Relaxed structures from a DFT study of Si on Ta's site at the stacking fault on (0001) in TaSi2 (P6222)

They can include metastable forms and reference structures, such as a clean host or a free molecule. Learned potentials proposed many of the starting structures, and made any amorphous part.

A guest at one site (Si97Ta47), relaxed in r2SCAN:
144
Lattice="9.5525 0 0 -4.7762 8.2727 0 -1.1941 2.0682 26.3505" pbc="T T T"
Si 1.144 0.658 1.039
Si 5.919 0.66 1.04
Ta -1.184 2.072 1.037
Ta 3.592 2.071 1.039
Si 1.265 3.482 1.041
Si 6.041 3.485 1.037
Si -1.243 4.794 1.038
Si 3.531 4.793 1.037
Ta -3.572 6.208 1.037
Ta 1.203 6.207 1.038
Si -1.126 7.621 1.038
Si 3.652 7.621 1.038
Si 0.013 1.315 3.222
Si 4.789 1.316 3.23
Si 2.41 2.828 3.231
Si 7.175 2.829 3.225
Ta 0.015 4.14 3.226
Ta 4.787 4.139 3.218
Si -2.376 5.453 3.222
Si 2.404 5.451 3.221
Si 0.015 6.971 3.223
Si 4.79 6.968 3.222
Ta -2.373 8.28 3.223
Ta 2.401 8.277 3.221
Si 3.654 0.666 5.423
Si 8.433 0.658 5.405
Ta 1.206 2.074 5.407
Ta 5.986 2.072 5.416
Si -1.243 3.486 5.407
Si 3.544 3.489 5.431
Si 1.285 4.793 5.41
Si 6.039 4.808 5.388
Ta -1.174 6.209 5.403
Ta 3.597 6.209 5.402
Si -3.622 7.628 5.403
Si 1.153 7.613 5.409
Si 5.946 0.64 7.584
Si 1.153 0.662 7.606
Ta -1.173 2.068 7.581
Ta 3.639 2.076 7.64
Si 1.285 3.472 7.591
Si 6.026 3.524 7.61
Si -1.223 4.802 7.589
Ta -3.56 6.224 7.561
Ta 1.229 6.196 7.602
Si -1.109 7.601 7.606
Si 3.666 7.615 7.59
Si 3.661 4.822 7.659
Si 4.781 1.068 9.803
Si 0.013 1.238 9.782
Si 7.283 2.733 9.792
Si 2.379 2.845 9.775
Si 4.97 3.515 9.837
Ta 0.009 4.114 9.795
Si -2.462 5.375 9.754
Si 2.439 5.422 9.799
Si -0.005 6.873 9.786
Si 4.756 6.935 9.784
Ta -2.389 8.242 9.815
Ta 2.389 8.228 9.795
Ta 1.199 2.085 11.935
Ta 5.948 2.062 11.912
Ta -1.259 6.155 11.925
Si -1.216 3.34 12.012
Si 3.596 3.475 11.987
Si 5.853 4.839 11.961
Si 1.183 4.925 12.011
Ta 3.534 6.216 11.99
Si -3.618 7.459 11.991
Si 1.144 7.462 11.992
Si -1.204 9.069 12.006
Si 3.589 9.054 11.985
Si 7.147 1.349 14.228
Si 2.376 1.356 14.221
Si -0.023 2.776 14.231
Si 4.752 2.787 14.227
Ta 2.354 4.132 14.24
Ta 7.141 4.134 14.219
Si -0.027 5.496 14.227
Si 4.758 5.485 14.245
Si -2.415 6.908 14.218
Si 2.356 6.928 14.233
Ta -0.024 8.272 14.217
Ta 4.765 8.276 14.213
Si -1.233 3.378 16.448
Si 1.196 4.908 16.448
Si -3.62 7.507 16.447
Si -1.187 9.043 16.446
Si 3.589 9.042 16.447
Ta 1.179 2.068 16.491
Ta 5.957 2.073 16.493
Si 3.548 3.372 16.452
Si 5.974 4.905 16.452
Ta -1.213 6.21 16.496
Ta 3.563 6.208 16.5
Si 1.15 7.513 16.451
Si 2.442 2.729 18.645
Si 7.22 2.731 18.645
Ta -0.015 4.139 18.643
Ta 4.762 4.139 18.646
Si -2.469 5.548 18.648
Si 2.305 5.547 18.647
Si 0.054 6.866 18.647
Si 4.833 6.866 18.647
Ta -2.401 8.275 18.643
Ta 2.375 8.275 18.642
Si -4.857 9.685 18.645
Si -0.081 9.685 18.646
Si -0.061 2.723 20.829
Si 4.714 2.722 20.829
Ta 2.383 4.139 20.833
Ta 7.159 4.139 20.833
Si 0.051 5.554 20.829
Si 4.827 5.555 20.829
Si -2.451 6.859 20.829
Si 2.327 6.86 20.829
Ta -0.005 8.275 20.834
Ta 4.77 8.276 20.832
Si -2.337 9.691 20.828
Si 2.439 9.691 20.828
Ta 1.193 2.073 23.02
Ta 5.968 2.072 23.019
Si -1.194 3.383 23.017
Si 3.581 3.383 23.017
Si 1.193 4.899 23.017
Si 5.968 4.9 23.018
Ta -1.195 6.209 23.02
Ta 3.581 6.21 23.02
Si -3.584 7.519 23.017
Si 1.193 7.52 23.018
Si -1.196 9.036 23.018
Si 3.581 9.035 23.017
Si 2.45 2.728 25.203
Si 7.225 2.727 25.203
Ta 0.002 4.14 25.203
Ta 4.778 4.14 25.204
Si -2.445 5.553 25.203
Si 2.332 5.552 25.204
Si 0.062 6.863 25.203
Si 4.837 6.864 25.203
Ta -2.385 8.276 25.203
Ta 2.39 8.276 25.203
Si -4.833 9.689 25.204
Si -0.056 9.69 25.204

A guest at one site (Si97Ta47), relaxed in r2SCAN:
144
Lattice="9.5525 0 0 -4.7762 8.2727 0 -1.1941 2.0682 26.3505" pbc="T T T"
Si 5.997 0.628 1.02
Si 1.178 0.677 1.038
Ta -1.158 2.08 1.039
Si 4.201 2.419 1.037
Si 1.297 3.425 1.016
Si 6.261 3.611 1.037
Si -1.149 4.848 1.037
Ta -3.551 6.225 1.036
Ta 1.21 6.211 1.038
Si 3.686 7.64 1.038
Si 3.543 4.87 1.054
Si -1.159 7.679 1.058
Si 0.009 1.286 3.234
Si 4.715 1.302 3.216
Si 2.442 2.676 3.173
Si 7.207 2.799 3.244
Ta 0.036 4.1 3.22
Ta 4.805 4.091 3.187
Si -2.359 5.426 3.224
Si 2.405 5.418 3.235
Si 0.007 6.928 3.237
Si 4.778 6.952 3.222
Ta 2.384 8.26 3.227
Ta -2.395 8.239 3.27
Si 3.637 0.631 5.439
Si 8.415 0.638 5.415
Ta 1.198 2.048 5.417
Ta 5.975 2.05 5.401
Si -1.235 3.467 5.416
Si 3.526 3.46 5.397
Si 1.268 4.758 5.415
Si 6.03 4.77 5.406
Ta -1.185 6.182 5.419
Ta 3.581 6.188 5.408
Si -3.643 7.594 5.425
Si 1.138 7.604 5.415
Si 1.134 0.642 7.603
Si 5.913 0.644 7.6
Ta 3.586 2.054 7.607
Ta 8.361 2.051 7.605
Si 1.26 3.458 7.604
Si 6.034 3.459 7.595
Si -1.254 4.774 7.603
Si 3.528 4.774 7.594
Ta 1.197 6.185 7.601
Ta 5.972 6.184 7.604
Si -1.132 7.596 7.605
Si 3.644 7.597 7.601
Si 0.002 1.272 9.784
Si 4.78 1.271 9.785
Si 2.389 2.836 9.786
Si 7.164 2.835 9.783
Ta 0.002 4.122 9.799
Ta 4.778 4.121 9.796
Si -2.386 5.409 9.784
Si 2.393 5.408 9.781
Si 0.003 6.969 9.785
Si 4.776 6.971 9.783
Ta -2.386 8.258 9.798
Ta 2.39 8.258 9.799
Ta 1.192 2.057 11.936
Ta 5.969 2.058 11.937
Ta -1.196 6.193 11.936
Ta 3.58 6.193 11.935
Si -1.206 3.332 11.988
Si 3.571 3.333 11.988
Si 1.206 4.92 11.988
Si 5.98 4.919 11.987
Si -3.595 7.469 11.988
Si 1.182 7.469 11.989
Si -1.184 9.056 11.988
Si 3.592 9.056 11.988
Si 2.389 1.347 14.222
Si 7.165 1.347 14.223
Si -0.005 2.778 14.221
Si 4.771 2.778 14.222
Ta 2.386 4.13 14.205
Ta 7.162 4.131 14.205
Si 0.002 5.483 14.222
Si 4.777 5.483 14.221
Si -2.394 6.915 14.221
Si 2.384 6.914 14.221
Ta -0.002 8.267 14.205
Ta 4.775 8.267 14.205
Si -1.221 3.37 16.442
Si 3.556 3.371 16.441
Si 1.216 4.902 16.44
Si 5.991 4.903 16.44
Si -3.61 7.506 16.441
Si 1.168 7.506 16.44
Si -1.172 9.04 16.441
Si 3.604 9.039 16.441
Ta 1.192 2.069 16.488
Ta 5.968 2.069 16.489
Ta -1.196 6.205 16.488
Ta 3.58 6.204 16.488
Si 2.452 2.732 18.637
Si 7.227 2.731 18.64
Ta -0.006 4.141 18.634
Ta 4.77 4.142 18.636
Si -2.463 5.551 18.638
Si 2.313 5.553 18.638
Si 0.063 6.869 18.639
Si 4.839 6.867 18.64
Ta -2.394 8.277 18.634
Ta 2.382 8.277 18.634
Si -4.851 9.687 18.639
Si -0.074 9.69 18.642
Si -0.065 2.726 20.821
Si 4.71 2.734 20.828
Ta 2.383 4.143 20.822
Ta 7.153 4.145 20.825
Si 0.047 5.558 20.819
Si 4.824 5.56 20.828
Si -2.458 6.865 20.819
Si 2.326 6.862 20.823
Ta -0.01 8.281 20.829
Ta 4.767 8.28 20.825
Si -2.34 9.699 20.819
Si 2.437 9.695 20.822
Ta 1.184 2.078 23.01
Ta 5.96 2.071 23.018
Si -1.212 3.384 23.001
Si 3.57 3.387 23.03
Si 1.176 4.898 22.988
Si 5.957 4.903 23.021
Ta -1.205 6.219 23.007
Ta 3.573 6.213 23.025
Si -3.582 7.534 23.011
Si 1.188 7.519 23.011
Si 3.571 9.033 23.011
Si -1.211 9.057 23.012
Si 7.219 2.725 25.205
Ta -0.029 4.143 25.156
Ta 4.756 4.179 25.239
Si 2.296 5.496 25.211
Si -2.446 5.581 25.203
Si 0.036 6.878 25.189
Si 4.837 6.906 25.182
Ta -2.398 8.318 25.206
Ta 2.379 8.27 25.198
Si -4.848 9.701 25.193
Si -0.071 9.71 25.192
Si 2.347 2.841 25.254

A guest at one site (Si97Ta47), relaxed in r2SCAN:
144
Lattice="9.5525 0 0 -4.7762 8.2727 0 -1.1941 2.0682 26.3505" pbc="T T T"
Si 1.137 0.658 1.034
Si 6.008 0.775 0.985
Ta 3.6 2.115 0.999
Si 6.059 3.428 1.028
Si 1.25 3.517 1.036
Si -1.232 4.812 1.049
Ta -3.576 6.205 1.04
Ta 1.201 6.253 1.034
Si -1.126 7.645 1.048
Si 3.651 7.636 1.046
Ta -1.168 2.078 1.083
Si 3.518 4.839 1.057
Si 0.015 1.32 3.237
Si 4.786 1.323 3.209
Si 2.4 2.837 3.217
Ta 4.784 4.148 3.216
Ta 0.009 4.153 3.234
Si -2.384 5.454 3.227
Si 2.385 5.468 3.229
Si 0.015 6.992 3.227
Si 4.786 6.968 3.228
Ta -2.38 8.279 3.223
Ta 2.396 8.286 3.232
Si 7.181 2.833 3.251
Si 3.649 0.671 5.408
Si 8.424 0.663 5.416
Ta 1.204 2.08 5.412
Ta 5.973 2.078 5.415
Si -1.245 3.492 5.417
Si 3.531 3.493 5.408
Si 1.264 4.802 5.417
Si 6.033 4.8 5.413
Ta -1.186 6.216 5.408
Ta 3.589 6.216 5.412
Si -3.635 7.628 5.414
Si 1.141 7.632 5.417
Si 1.138 0.667 7.598
Si 5.913 0.668 7.602
Ta -1.19 2.077 7.602
Ta 3.586 2.078 7.601
Si 1.258 3.486 7.6
Si 6.035 3.487 7.601
Si -1.249 4.806 7.6
Si 3.527 4.803 7.598
Ta -3.578 6.213 7.603
Ta 1.198 6.213 7.603
Si -1.131 7.624 7.597
Si 3.646 7.621 7.6
Si 0.002 1.29 9.782
Si 4.778 1.291 9.783
Si 2.389 2.853 9.784
Si 7.164 2.853 9.784
Ta 0.001 4.14 9.798
Ta 4.778 4.14 9.797
Si -2.386 5.426 9.783
Si 2.391 5.427 9.782
Si -0.001 6.99 9.784
Si 4.776 6.989 9.784
Ta -2.387 8.277 9.797
Ta 2.39 8.276 9.798
Ta 1.195 2.068 11.935
Ta 5.971 2.068 11.936
Ta -1.194 6.204 11.936
Ta 3.582 6.204 11.935
Si -1.205 3.343 11.987
Si 3.572 3.343 11.987
Si 1.207 4.93 11.988
Si 5.982 4.929 11.987
Si -3.592 7.479 11.987
Si 1.184 7.479 11.987
Si -1.182 9.066 11.988
Si 3.594 9.066 11.988
Si 2.388 1.346 14.221
Si 7.164 1.346 14.221
Si -0.005 2.778 14.221
Si 4.772 2.777 14.222
Ta 2.386 4.129 14.205
Ta 7.162 4.13 14.204
Si 0 5.482 14.221
Si 4.775 5.483 14.221
Si -2.394 6.914 14.222
Si 2.384 6.913 14.222
Ta -0.003 8.266 14.204
Ta 4.774 8.266 14.205
Si -1.223 3.358 16.44
Si 3.551 3.357 16.44
Si 1.214 4.892 16.441
Si 5.989 4.893 16.438
Si -3.615 7.495 16.444
Si 1.164 7.495 16.44
Si -1.177 9.026 16.44
Si 3.601 9.028 16.441
Ta 1.189 2.057 16.487
Ta 5.965 2.057 16.487
Ta -1.199 6.194 16.487
Ta 3.576 6.192 16.489
Si 2.451 2.714 18.639
Si 7.229 2.713 18.637
Ta -0.007 4.122 18.633
Ta 4.769 4.126 18.63
Si -2.466 5.532 18.635
Si 2.313 5.532 18.645
Si 0.065 6.846 18.636
Si 4.834 6.845 18.645
Ta -2.395 8.257 18.636
Ta 2.382 8.255 18.633
Si -4.851 9.67 18.638
Si -0.073 9.667 18.635
Si -0.057 2.707 20.821
Si 4.722 2.701 20.797
Ta 2.38 4.122 20.836
Ta 7.156 4.12 20.819
Si 0.035 5.541 20.82
Si 4.827 5.535 20.839
Si -2.463 6.828 20.822
Si 2.327 6.839 20.831
Ta -0.011 8.255 20.818
Ta 4.773 8.26 20.829
Si -2.337 9.677 20.822
Si 2.443 9.668 20.812
Ta 5.974 2.039 22.971
Ta 1.196 2.061 23.014
Si -1.206 3.359 23.004
Si 3.64 3.375 23.021
Si 1.149 4.871 22.994
Ta -1.233 6.172 23.021
Si -3.601 7.491 23.004
Si 1.161 7.499 23.015
Si -1.203 9.001 23.002
Si 3.579 9.024 23.017
Si 5.915 4.749 23.065
Ta 3.55 6.164 23.055
Si 2.362 2.7 25.218
Si 7.176 2.75 25.201
Ta -0.04 4.153 25.199
Si 4.155 4.494 25.198
Si -2.493 5.497 25.223
Si 2.094 5.683 25.201
Si -0.048 6.921 25.201
Si 4.812 6.945 25.184
Ta -2.407 8.283 25.202
Ta 2.354 8.297 25.203
Si -4.883 9.712 25.201
Si -0.038 9.75 25.181
